Relaxed structures: amorphous Ca54Ti21Zr18Ni7

A learned potential made each cell by melting and quenching, and DFT then relaxed it at 0 K.

A cell of the glass, with its volume free (54 Ca, 7 Ni, 21 Ti and 18 Zr atoms), relaxed in r2SCAN:
100
Lattice="14.65 0 0 0 14.65 0 0 0 14.65" pbc="T T T"
Ca 5.464 12.553 0.029
Ca 5.095 5.334 0.118
Ca 5.249 1.56 0.283
Ti 1.523 7.411 0.776
Ti 14.556 11.718 0.794
Ca 8.806 14.258 0.753
Ca 8.193 9.887 1.352
Zr 2.015 10.158 1.707
Ca 2.421 13.747 1.769
Ca 13.634 5.54 1.875
Ca 8.121 6.023 2.078
Zr 14.104 9.027 2.459
Ca 12.293 14.063 2.616
Ca 0.168 1.929 2.758
Ca 3.67 3.393 2.942
Ca 10.808 2.887 3.141
Ca 3.965 7.336 3.147
Ni 1.152 7.39 3.256
Ca 11.333 10.621 3.328
Ca 7.289 2.334 3.418
Ca 5.002 10.904 3.366
Ca 11.126 7.116 3.848
Zr 0.388 11.937 3.773
Ca 8.315 12.725 4.022
Zr 1.105 5.018 4.234
Ca 4.71 0.067 4.522
Zr 1.735 9.444 4.729
Ti 13.175 4.188 4.857
Ca 5.976 5.348 5.279
Ti 14.059 7.082 5.288
Ca 8.065 8.753 5.279
Zr 1.044 14.579 5.464
Ni 0.27 2.677 5.568
Zr 2.95 12.154 5.619
Ti 13.09 1.183 5.671
Zr 12.619 13.034 5.892
Ca 9.89 0.584 6.036
Ca 9.538 4.603 5.995
Zr 13.284 9.971 6.092
Ni 12.179 5.735 6.275
Zr 2.201 6.806 6.334
Ca 2.994 3.223 6.521
Zr 10.379 10.981 6.488
Ti 0.56 11.687 6.641
Ca 4.626 9.027 6.82
Ti 0.101 4.978 7.067
Zr 11.279 7.938 7.088
Ca 6.309 12.285 7.075
Ti 12.134 3.032 7.186
Ni 1.175 9.124 7.176
Ca 6.535 1.998 7.631
Zr 0.168 2.222 8.056
Ti 14.12 7.53 8.06
Ti 0.035 13.652 8.143
Ca 3.185 14.449 8.29
Ti 2.527 10.872 8.372
Zr 12.336 0.409 8.502
Ti 12.286 5.104 8.592
Ni 2.025 5.558 8.608
Ca 4.837 5.648 8.622
Zr 12.318 11.914 8.561
Ni 12.357 9.325 8.819
Ca 8.771 9.672 9.045
Ca 8.703 6.151 9.064
Ca 9.217 13.3 9.085
Ti 2.048 8.033 9.21
Ti 0.019 10.328 9.293
Ca 9.667 2.604 9.565
Ti 0.088 5.671 9.921
Ti 0.528 0.53 10.209
Zr 12.096 7.185 10.228
Ca 2.618 3.183 10.334
Ti 1.328 12.573 10.398
Ca 5.333 8.639 10.554
Ca 4.888 12.066 10.636
Ti 13.413 13.305 10.667
Ca 13.249 2.833 10.974
Ti 2.175 10.106 11.016
Zr 0.05 8.293 11.348
Ca 11.523 10.191 11.417
Ca 6.364 4.136 11.525
Ca 6.965 0.44 11.683
Ca 2.809 6.391 12.01
Ca 10.803 14.634 12.134
Ca 10.573 4.966 12.169
Ti 14.43 11.227 12.182
Ca 3.117 0.046 12.385
Ca 8.146 11.395 12.487
Ca 8.038 7.49 12.826
Ca 13.976 5.871 13.138
Ni 1.903 8.789 13.328
Ca 14.467 14.381 13.551
Zr 2.182 11.362 13.657
Ca 1.698 3.281 14.173
Ca 4.639 9.035 14.284
Ti 14.516 9.364 14.252
Ca 8.548 3.138 14.359
Ca 11.574 11.717 14.473
Ca 12.274 2.52 14.588
Ca 11.373 8.014 14.642

A cell of the glass, with its volume free (54 Ca, 7 Ni, 21 Ti and 18 Zr atoms), relaxed in r2SCAN:
100
Lattice="14.6305 0 0 0 14.6305 0 0 0 14.6305" pbc="T T T"
Ca 8.631 0.865 0.287
Ca 6.947 5.893 0.253
Ni 9.582 7.146 0.272
Ca 13.127 11.171 0.539
Ti 8.074 9.083 0.698
Ca 6.155 11.993 0.734
Ca 2.41 10.815 0.948
Ca 12.291 1.684 1.014
Ca 14.372 5.331 0.964
Ni 14.62 8.832 1.233
Ti 10.892 8.746 1.449
Zr 3.702 5.419 1.928
Ca 1.653 2.385 1.958
Zr 4.858 8.054 2.088
Ca 10.777 5.344 2.335
Ca 5.615 2.383 2.381
Ti 1.722 7.758 2.508
Ti 8.394 7.835 2.72
Ca 10.836 13.265 2.673
Ca 3.457 13.75 2.777
Ti 9.306 10.379 2.906
Ni 1.555 5.204 2.99
Ti 13.324 7.875 3.03
Ti 6.688 10.086 3.236
Ca 14.326 13.67 3.209
Ti 0.101 10.311 3.333
Ti 12.076 10.315 3.66
Ca 7.39 13.606 3.652
Ti 3.539 9.719 3.789
Ca 9.233 2.379 3.935
Ti 10.788 7.931 3.972
Ca 6.443 5.602 4.097
Ca 13.344 3.158 4.247
Zr 3.281 7.032 4.71
Zr 0.256 6.2 4.852
Ti 5.742 8.617 5.14
Zr 1.939 11.826 5.09
Ca 2.851 3.75 5.182
Ti 8.476 8.834 5.183
Zr 4.841 11.663 5.174
Ti 1.339 8.997 5.301
Zr 9.326 6.001 5.665
Ti 12.136 6.164 5.708
Ti 13.361 8.765 5.716
Zr 10.384 11.292 5.74
Zr 13.756 11.621 5.946
Zr 7.39 11.205 6.003
Ca 11.762 14.517 6.034
Ca 4.64 0.352 6.064
Ca 0.857 0.518 6.521
Ti 10.718 8.485 6.682
Zr 3.699 9.428 6.898
Ca 6.808 3.395 6.995
Ca 10.62 3.272 7.249
Ca 8.171 14.468 7.193
Zr 1.451 7.177 7.449
Ni 6.327 9.353 7.428
Ti 8.038 7.625 7.548
Ca 14.266 4.201 7.655
Ca 5.007 6.508 7.75
Ni 10.623 6.114 7.854
Zr 0.522 9.876 8.047
Ti 9.097 10.203 8.122
Ti 12.104 10.206 8.229
Zr 12.967 7.414 8.282
Ca 2.778 12.558 8.257
Ca 2.916 3.802 9.145
Ca 6.127 11.709 9.066
Ca 12.905 1.282 9.385
Ca 10.353 12.854 9.364
Ti 10.113 8.15 9.524
Ca 13.992 12.485 9.64
Ca 5.358 1.008 9.838
Ca 8.288 5.308 9.868
Zr 7.129 8.501 9.878
Ca 3.292 9.008 10.133
Ni 13.577 9.235 10.062
Ca 11.743 4.988 10.319
Ca 9.477 1.751 10.696
Ca 1.747 0.706 10.76
Ca 0.487 6.562 10.836
Ni 11.911 7.659 10.947
Zr 8.669 10.416 11.155
Zr 11.622 10.134 11.357
Ca 4.981 6.072 11.482
Ca 3.657 12.254 12.019
Ca 7.454 13.519 12.018
Ca 0.439 10.293 12.22
Zr 9.407 7.951 12.52
Ca 6.587 3.017 12.63
Ca 13.855 2.963 12.552
Ca 11.871 13.94 12.619
Ca 5.889 9.353 12.99
Ca 2.811 3.739 13.296
Ca 10.206 4.495 13.52
Ca 12.647 7.588 13.617
Ca 4.438 0.484 14.008
Ca 2.441 7.578 14.036
Ca 0.746 14.153 14.11
Ca 9.728 11.393 14.178

A cell of the glass, with its volume free (54 Ca, 7 Ni, 21 Ti and 18 Zr atoms), relaxed in r2SCAN:
100
Lattice="14.6371 0 0 0 14.6371 0 0 0 14.6371" pbc="T T T"
Ti 7.29 2.313 0.062
Ti 14.394 3.328 0.139
Ca 10.487 3.688 0.158
Ca 6.769 8.981 0.611
Zr 3.136 5.806 0.994
Ca 10.402 7.196 1.045
Ca 12.344 0.665 1.116
Ca 2.787 9.51 1.323
Ti 7.524 4.943 1.353
Ca 8.739 14.132 1.438
Ni 6.13 0.841 1.542
Ca 13.245 9.828 1.621
Ca 5.397 12.697 1.667
Ni 0.413 1.675 1.799
Zr 4.942 3.398 1.831
Ca 14.374 6.313 1.927
Zr 2.937 0.945 1.971
Ca 0.705 12.929 1.975
Ti 1.668 3.61 2.377
Ti 8.193 2.502 2.52
Ti 5.334 6.449 2.486
Ca 12.675 3.457 3.076
Zr 7.782 7.158 3.302
Ca 9.189 10.113 3.396
Ca 11.714 12.692 3.633
Zr 9.578 4.785 3.656
Zr 5.588 1.172 3.945
Ti 6.796 4.585 3.977
Zr 3.491 4.985 4.08
Ca 5.366 9.649 4.1
Ca 1.951 7.777 4.26
Ca 11.801 7.484 4.434
Ca 0.001 0.714 4.602
Ti 2.921 2.177 4.585
Ca 3.414 13.044 4.641
Ni 7.712 2.34 4.819
Ca 7.617 13.098 4.844
Ca 10.316 1.314 5.058
Ca 14.631 10.939 5.249
Ti 5.65 6.625 5.411
Ca 0.388 4.494 5.472
Zr 8.742 6.667 6.063
Ni 4.274 0.77 6.183
Zr 5.125 3.5 6.25
Ti 8.171 3.991 6.445
Ca 11.048 10.326 6.667
Zr 6.878 0.971 6.903
Ca 11.46 4.713 6.876
Zr 3.091 5.839 6.965
Ca 3.057 9.706 7.135
Ca 7.236 9.287 7.18
Ti 2.45 2.915 7.32
Ca 14.076 7.461 7.427
Ca 12.59 13.573 7.481
Ca 1.966 14.094 7.682
Ti 6.44 5.677 7.763
Ca 5.314 12.75 7.956
Ca 13.882 2.147 8.4
Ca 8.898 12.904 8.36
Ti 4.545 1.482 8.625
Ti 7.011 3.082 8.677
Ca 10.025 1.807 8.858
Ti 8.743 5.173 8.941
Ti 3.977 4.395 9.05
Ca 10.41 7.935 9.124
Zr 1.103 4.6 9.196
Ca 14.563 10.75 9.21
Ca 4.921 7.717 9.433
Ni 7.628 7.114 9.54
Ti 2.295 2.196 9.892
Zr 6.839 0.455 10.109
Ca 1.623 7.548 10.197
Ti 6.148 4.991 10.509
Ca 11.334 11.686 10.645
Ca 12.417 5.023 10.746
Ca 3.65 11.022 10.682
Ca 7.713 10.004 10.836
Ca 0.568 14.022 10.991
Zr 4.03 14.503 11.017
Ti 5.064 2.491 11.362
Ca 8.471 3.252 11.778
Zr 3.342 4.743 11.784
Ti 0.849 3.117 12.092
Ca 12.626 1.673 12.161
Ni 2.683 1.563 12.257
Ca 8.358 6.745 12.415
Ca 12.154 8.473 12.464
Ca 9.506 14.524 12.483
Ni 6.693 1.139 12.607
Ca 6.455 12.847 12.833
Ca 0.78 9.924 12.917
Ca 4.365 7.807 12.965
Ca 0.64 6.09 13.228
Zr 5.469 4.415 13.726
Ca 13.118 12.573 13.657
Ca 2.8 12.788 13.759
Zr 1.005 0.878 14.092
Zr 4.583 1.098 14.063
Ti 2.581 3.322 14.347
Ca 9.829 10.912 14.273

A cell of the glass, with its volume free (54 Ca, 7 Ni, 21 Ti and 18 Zr atoms), relaxed in r2SCAN:
100
Lattice="14.6196 0 0 0 14.6196 0 0 0 14.6196" pbc="T T T"
Ca 9.031 5.763 0.278
Ca 10.171 9.865 0.425
Ca 12.617 0.036 0.963
Ca 8.407 14.544 1.35
Ca 2.932 2.256 1.55
Ca 6.148 8.019 1.677
Ca 6.686 3.251 1.943
Ca 12.303 6.736 1.926
Ca 14.074 10.755 2.129
Ca 10.362 2.782 2.305
Ca 4.977 13.966 2.433
Ca 1.407 7.559 2.607
Ca 3.55 10.531 2.907
Ca 0.049 3.824 3.099
Ca 4.027 5.248 3.202
Ca 10.823 12.476 3.307
Ca 1.17 14.221 3.281
Ca 7.336 11.134 3.361
Ni 7.077 1.231 3.769
Ca 8.375 6.242 3.995
Ca 10.58 9.058 4.246
Ni 2.487 2.888 4.571
Ca 12.527 1.012 4.746
Ni 3.813 12.709 4.707
Zr 9.116 0.286 4.803
Zr 4.761 1.726 4.753
Ti 8.31 3.16 4.812
Ca 11.54 4.62 5.185
Zr 5.539 7.651 5.179
Zr 6.053 13.575 5.586
Ca 14.034 8.262 5.664
Ca 13.475 12.21 5.661
Zr 2 5.31 5.8
Zr 2.932 8.403 5.756
Ti 4.927 10.661 5.875
Zr 1.984 11.399 5.922
Zr 5.825 4.293 6.011
Zr 2.573 14.575 6.128
Zr 7.785 9.388 6.228
Ti 8.896 12.23 6.187
Zr 0.579 2.499 6.385
Ti 7.209 1.865 6.648
Ti 10.171 2.073 6.785
Ti 7.305 6.576 7.006
Ti 3.423 2.891 7.074
Ti 10.828 14.027 7.144
Ni 12.745 2.706 7.211
Ti 8.446 4.137 7.434
Ti 4.237 6.117 7.458
Ca 11.205 10.534 7.539
Zr 13.856 5.052 7.606
Ca 10.484 6.92 7.643
Ti 8.046 14.301 7.575
Ti 4.902 0.684 7.654
Ti 4.146 12.636 7.712
Ti 14.306 14.524 7.703
Ni 0.76 9.944 7.789
Zr 5.585 8.662 8.027
Zr 6.726 11.695 7.965
Zr 1.626 7.423 8.122
Ti 3.096 10.092 8.129
Ti 1.717 12.815 8.468
Zr 1.875 4.596 8.639
Ti 2.087 0.93 8.699
Ni 12.257 1.058 8.794
Ti 14.097 11.732 8.843
Ni 8.18 2.263 8.949
Ti 9.321 12.692 9.083
Ca 5.64 3.457 9.303
Ti 9.921 0.76 9.357
Ca 13.355 8.353 9.411
Zr 14.412 2.428 9.529
Zr 12.026 13.133 9.526
Ca 11.098 3.844 9.562
Ca 8.548 9.369 9.56
Ca 7.665 5.919 10.201
Ti 0.114 14.186 10.27
Ca 6.681 14.509 10.355
Ca 3.835 6.997 10.71
Ca 5.153 10.76 10.787
Ca 1.459 10.268 10.908
Ca 14.538 5.505 11.125
Ca 3.204 13.688 11.134
Ca 2.977 2.906 11.258
Ca 11.343 10.371 11.373
Ca 12.035 1.018 11.838
Ca 10.901 6.821 11.99
Ca 8.575 2.728 12.317
Ca 9.377 13.168 12.5
Ca 7.323 8.446 12.841
Ca 13.75 12.35 12.837
Ca 0.742 1.284 13.271
Ca 5.428 5.05 13.585
Ca 5.325 0.964 13.678
Ca 14.016 8.409 13.659
Ca 12.609 3.952 14.039
Ca 3.328 8.892 13.992
Ca 6.157 11.732 14.246
Ca 1.704 5.252 14.315
Ca 2.37 12.652 14.536

A cell of the glass, with its volume free (54 Ca, 7 Ni, 21 Ti and 18 Zr atoms), relaxed in r2SCAN:
100
Lattice="14.5572 0 0 0 14.5572 0 0 0 14.5572" pbc="T T T"
Ti 3.211 6.37 0.042
Ca 11.088 1.102 0.25
Ca 1.604 8.985 0.45
Ti 3.227 3.664 0.798
Ca 13.28 6.965 0.802
Ca 4.272 0.555 0.942
Ti 5.8 4.567 0.883
Ca 11.038 11.841 0.899
Zr 0.993 1.752 0.962
Ca 9.463 4.634 1.214
Ca 2.152 12.436 1.286
Ca 7.709 10.137 1.363
Ni 1.544 6.181 1.741
Ca 7.562 1.82 1.956
Ca 12.911 3.519 2.024
Ca 4.485 9.136 2.401
Zr 6.973 6.728 2.647
Ti 4.046 5.78 2.681
Ca 13.491 14.093 2.755
Ca 10.529 8.594 2.868
Ca 13.883 10.223 3.012
Zr 1.389 4.022 3.142
Ni 6.994 4.298 3.123
Ca 5.466 12.722 3.313
Zr 1.996 0.792 3.462
Zr 4.425 3.039 3.503
Ni 14.481 1.972 4.006
Ca 9.028 12.94 3.998
Ca 2.027 7.723 4.282
Ca 13.424 6.44 4.425
Ca 11.14 1.648 4.598
Ni 5.084 7.274 4.56
Ca 9.612 5.355 4.707
Ca 2.042 12.168 4.857
Ca 7.522 9.247 4.983
Ti 3.073 4.908 5.341
Zr 6.062 5.157 5.3
Zr 4.145 0.517 5.375
Ca 7.377 1.761 5.44
Ca 12.099 12.075 5.657
Ti 2.13 2.393 5.759
Ca 13.766 3.59 6.34
Ca 4.341 9.658 6.295
Ca 11.11 8.648 6.406
Ca 14.493 0.129 6.529
Ti 4.61 3.056 6.715
Ca 0.214 9.4 6.93
Zr 4.087 6.457 7.246
Ca 5.934 13.051 7.169
Ti 1.143 6.35 7.579
Ca 10.273 0.155 8.022
Ca 9.024 3.921 8.023
Ti 2.532 4.027 8.055
Ca 7.501 7.243 8.061
Ca 9.007 11.219 8.111
Ni 5.942 4.588 8.205
Zr 2.996 1.147 8.287
Ni 0.695 2.285 8.371
Ca 12.161 5.922 8.496
Ca 2.41 12.129 8.455
Ca 6.392 1.66 8.984
Ni 0.176 4.639 8.955
Zr 2.679 8.445 9.155
Ca 12.968 11.329 9.332
Ca 5.562 10.082 9.908
Ca 12.383 2.802 9.998
Ti 4.926 6.423 9.979
Zr 14.434 7.647 10.019
Ti 4.271 3.749 10.12
Ca 10.51 8.598 10.085
Ca 0.119 0.078 10.247
Ti 2.255 5.88 10.15
Ti 1.623 2.937 10.514
Ti 7.06 4.773 10.46
Ca 7.414 13.408 10.76
Ti 14.407 4.88 11.353
Zr 9.874 5.514 11.38
Ca 3.718 13.946 11.451
Zr 7.211 7.352 11.593
Ca 1.52 10.562 11.636
Ca 11.1 13.482 11.715
Ca 9.263 2.304 11.875
Ti 12.525 6.858 11.866
Zr 3.701 7.826 12.132
Ca 8.712 10.497 12.386
Ti 2.598 4.809 12.47
Ti 5.241 5.355 12.532
Ti 0.905 6.914 12.666
Ca 5.8 2.267 12.828
Zr 13.884 2.371 13.034
Ca 12.824 9.888 12.98
Zr 2.312 2.055 13.079
Zr 12.118 4.503 13.217
Ti 7.697 5.062 13.203
Ca 4.958 10.909 13.559
Ca 14.355 13.561 13.588
Ca 9.846 7.552 13.988
Zr 6.074 7.328 14.38
Ca 7.745 13.554 14.358
Ti 0.773 4.563 14.533

A cell of the glass, with its volume free (54 Ca, 7 Ni, 21 Ti and 18 Zr atoms), relaxed in r2SCAN:
100
Lattice="14.6798 0 0 0 14.6798 0 0 0 14.6798" pbc="T T T"
Ti 12.844 12.804 0.218
Ti 9.02 9.055 0.291
Ti 11.445 10.411 0.384
Ca 4.398 13.306 0.377
Ca 13.523 6.551 0.48
Ti 9.871 12.441 0.535
Ti 9.804 6.242 0.578
Ti 6.45 9.526 0.681
Ti 7.278 12.199 1.307
Zr 10.962 0.109 1.548
Ni 8.026 5.093 1.575
Ni 5.301 7.658 1.729
Ca 7.255 1.125 1.798
Ca 5.186 4.736 1.84
Ca 14.278 10.268 1.852
Ti 11.069 8.227 1.971
Ca 10.331 3.374 2.115
Ca 13.789 2.717 2.155
Ca 3.798 10.152 2.214
Ca 1.921 7.116 2.325
Ca 2.897 1.642 2.548
Ti 9.347 10.419 2.546
Zr 7.749 7.554 2.577
Ti 11.723 12.271 2.58
Ti 13.649 14.112 2.574
Ni 10.086 6.14 2.995
Ca 1.862 12.878 3.487
Zr 8.966 13.043 3.585
Zr 6.806 10.53 3.712
Zr 11.82 10.045 4.199
Ca 5.549 13.585 4.198
Ca 12.84 6.477 4.286
Zr 11.595 0.015 4.405
Ca 8.072 4.796 4.612
Ca 4.716 7.197 4.597
Zr 9.895 8.084 4.669
Zr 8.782 1.352 4.767
Ca 1.641 4.612 4.903
Zr 13.522 12.374 5.009
Ca 5.262 2.533 5.22
Ca 0.204 1.039 5.32
Ca 0.67 9.259 5.417
Ti 9.151 10.802 5.485
Ni 10.921 12.37 5.651
Ca 11.553 3.206 5.765
Ni 6.885 11.57 6.08
Ca 4.122 10.725 6.38
Ti 8.058 13.635 6.356
Ca 7.166 8.615 6.757
Zr 10.557 0.144 7.137
Zr 7.974 1.764 7.343
Ca 11.827 9.165 7.257
Ca 1.428 13.15 7.532
Ca 9.854 5.767 7.725
Ca 5.934 5.076 7.832
Zr 12.613 12.542 7.753
Ca 4.999 14.5 7.762
Ca 2.599 7.052 8.009
Ca 13.873 5.418 8.126
Ca 2.578 2.96 8.151
Zr 9.669 11.797 8.198
Ca 13.554 1.275 8.749
Zr 6.688 11.807 8.663
Ti 8.378 14.246 9.044
Ca 0.145 9.949 9.269
Ca 8.812 8.965 9.744
Ti 10.998 13.742 9.821
Ca 10.132 2.411 10.003
Ca 3.432 11.419 10.221
Ca 6.335 2.248 10.271
Ca 5.2 8.345 10.322
Ti 11.716 11.249 10.323
Ca 11.956 7.726 10.635
Ti 8.906 12.014 10.91
Ca 2.639 0.545 10.984
Ca 7.877 5.707 10.978
Ni 6.666 10.759 11.052
Ca 14.217 13.2 11.15
Ca 3.882 4.899 11.314
Ca 0.235 3.482 11.431
Ca 5.912 13.541 11.584
Ca 0.763 7.321 11.891
Ti 10.238 10.127 12.509
Ca 11.429 4.878 12.622
Zr 11.298 12.738 12.614
Ti 7.542 8.988 12.663
Ni 9.23 7.176 12.904
Zr 13.154 10.185 12.853
Zr 5.223 10.643 13.073
Ca 8.685 0.058 13.195
Ca 12.279 1.321 13.342
Ca 1.725 11.095 13.582
Ti 7.995 11.333 13.635
Ca 4.714 2.089 13.712
Ti 11.235 8.035 13.709
Ca 8.179 3.608 13.79
Ca 3.775 7.706 13.958
Zr 6.975 6.734 14.382
Ca 0.906 0.194 14.485
Ca 1.818 4.254 14.602
